Relaxed structures: P63/mmc BN(0001) on P4/nmm AcOCl(001)

10 cells of BN(0001) on 3 of AcOCl(001), with [1-100] along [100]; the film is strained by +1.7% and −2.2% in the plane and +0.4% along its normal. The learned potential PET-MAD placed the film on the substrate, for up to three pairs of terminations. DFT then relaxed up to 6 Å on each side of the interface, with the rest of the substrate held and the rest of the film rigid, and the same atoms of each slab alone.

The strained slab of P63/mmc BN(0001) alone (60 B and 60 N atoms), relaxed in r2SCAN+rVV10:
120
Lattice="4.2392 0 0 0 12.7175 0 0 0 30.24" pbc="T T F"
N 1.917 0.51 6.804
B 3.341 0.51 6.803
B 1.222 1.782 6.803
N 4.036 1.782 6.804
N 1.917 3.053 6.804
B 3.342 3.053 6.803
B 1.222 4.325 6.803
N 4.036 4.325 6.804
N 1.917 5.597 6.804
B 3.342 5.597 6.803
B 1.222 6.868 6.803
N 4.036 6.868 6.804
N 1.916 8.14 6.804
B 3.341 8.14 6.803
B 1.222 9.412 6.803
N 4.036 9.412 6.804
N 1.916 10.684 6.804
B 3.342 10.684 6.803
B 1.222 11.955 6.803
N 4.036 11.956 6.804
B 1.935 0.524 10.132
N 3.36 0.523 10.132
N 1.24 1.795 10.132
B 4.054 1.796 10.132
B 1.935 3.067 10.132
N 3.36 3.067 10.132
N 1.24 4.339 10.132
B 4.054 4.339 10.132
B 1.935 5.61 10.133
N 3.36 5.61 10.132
N 1.24 6.882 10.132
B 4.054 6.882 10.132
B 1.934 8.154 10.132
N 3.36 8.154 10.132
N 1.24 9.426 10.132
B 4.054 9.426 10.132
B 1.935 10.698 10.132
N 3.36 10.698 10.132
N 1.24 11.969 10.132
B 4.054 11.969 10.132
N 1.925 0.528 13.491
B 3.35 0.528 13.491
B 1.23 1.8 13.491
N 4.045 1.799 13.491
N 1.925 3.071 13.491
B 3.35 3.071 13.491
B 1.23 4.343 13.491
N 4.045 4.343 13.491
N 1.925 5.615 13.491
B 3.35 5.615 13.491
B 1.23 6.886 13.491
N 4.045 6.886 13.491
N 1.925 8.158 13.491
B 3.35 8.158 13.491
B 1.23 9.43 13.491
N 4.045 9.43 13.491
N 1.925 10.702 13.491
B 3.35 10.702 13.491
B 1.23 11.973 13.491
N 4.045 11.973 13.491
B 1.926 0.531 16.741
N 3.351 0.531 16.741
N 1.232 1.802 16.741
B 4.046 1.803 16.741
B 1.926 3.074 16.741
N 3.351 3.074 16.741
N 1.232 4.346 16.741
B 4.046 4.346 16.741
B 1.926 5.618 16.741
N 3.351 5.618 16.741
N 1.232 6.889 16.741
B 4.046 6.89 16.741
B 1.926 8.161 16.741
N 3.351 8.161 16.741
N 1.232 9.433 16.741
B 4.046 9.433 16.741
B 1.926 10.705 16.741
N 3.351 10.705 16.741
N 1.232 11.976 16.741
B 4.046 11.977 16.741
N 1.909 0.518 20.091
B 3.334 0.517 20.091
B 1.215 1.789 20.091
N 4.029 1.79 20.091
N 1.909 3.061 20.091
B 3.334 3.061 20.091
B 1.215 4.333 20.091
N 4.029 4.333 20.091
N 1.909 5.605 20.091
B 3.334 5.604 20.091
B 1.215 6.876 20.091
N 4.029 6.877 20.091
N 1.909 8.148 20.091
B 3.334 8.148 20.091
B 1.215 9.42 20.091
N 4.029 9.42 20.091
N 1.909 10.692 20.091
B 3.334 10.691 20.091
B 1.215 11.963 20.091
N 4.029 11.964 20.091
B 1.95 0.523 23.438
N 3.375 0.523 23.437
N 1.255 1.795 23.437
B 4.069 1.795 23.438
B 1.95 3.067 23.438
N 3.375 3.067 23.437
N 1.255 4.339 23.437
B 4.069 4.339 23.438
B 1.95 5.61 23.438
N 3.375 5.61 23.437
N 1.255 6.882 23.437
B 4.069 6.882 23.438
B 1.95 8.154 23.438
N 3.375 8.154 23.437
N 1.255 9.426 23.437
B 4.069 9.426 23.438
B 1.95 10.697 23.438
N 3.375 10.697 23.437
N 1.255 11.969 23.437
B 4.069 11.969 23.438
